Relaxed crystal structures

Cd6SbO8 (Fm-3m), relaxed in r2SCAN:
{"group": "Fm-3m", "cell": {"a": 9.463}, "sites": [["Cd", "24d", 0, 0.25, 0.25], ["Sb", "4a", 0, 0, 0], ["O", "8c", 0.25, 0.25, 0.25], ["O", "24e", 0.2139, 0, 0]]}

Cd6SnO8 (Fm-3m), relaxed in r2SCAN:
{"group": "Fm-3m", "cell": {"a": 9.371}, "sites": [["Cd", "24d", 0, 0.25, 0.25], ["Sn", "4a", 0, 0, 0], ["O", "8c", 0.25, 0.25, 0.25], ["O", "24e", 0.2224, 0, 0]]}

La6TbTe8 (Fm-3m), relaxed in r2SCAN:
{"group": "Fm-3m", "cell": {"a": 12.92}, "sites": [["La", "24d", 0, 0.25, 0.25], ["Tb", "4a", 0, 0, 0], ["Te", "8c", 0.25, 0.25, 0.25], ["Te", "24e", 0.2447, 0, 0]]}

Nd6TbSe8 (Fm-3m), relaxed in r2SCAN:
{"group": "Fm-3m", "cell": {"a": 11.891}, "sites": [["Nd", "24d", 0, 0.25, 0.25], ["Tb", "4a", 0, 0, 0], ["Se", "8c", 0.25, 0.25, 0.25], ["Se", "24e", 0.2456, 0, 0]]}

Nd6TmS8 (Fm-3m), relaxed in r2SCAN:
{"group": "Fm-3m", "cell": {"a": 11.456}, "sites": [["Nd", "24d", 0, 0.25, 0.25], ["Tm", "4a", 0, 0, 0], ["S", "8c", 0.25, 0.25, 0.25], ["S", "24e", 0.2384, 0, 0]]}

Tb7Se8 (Fm-3m), relaxed in r2SCAN:
{"group": "Fm-3m", "cell": {"a": 11.499}, "sites": [["Tb", "24d", 0, 0.25, 0.25], ["Tb", "4a", 0, 0, 0], ["Se", "8c", 0.25, 0.25, 0.25], ["Se", "24e", 0.2528, 0, 0]]}

Nd6TbTe8 (Fm-3m), relaxed in r2SCAN:
{"group": "Fm-3m", "cell": {"a": 12.666}, "sites": [["Nd", "24d", 0, 0.25, 0.25], ["Tb", "4a", 0, 0, 0], ["Te", "8c", 0.25, 0.25, 0.25], ["Te", "24e", 0.249, 0, 0]]}
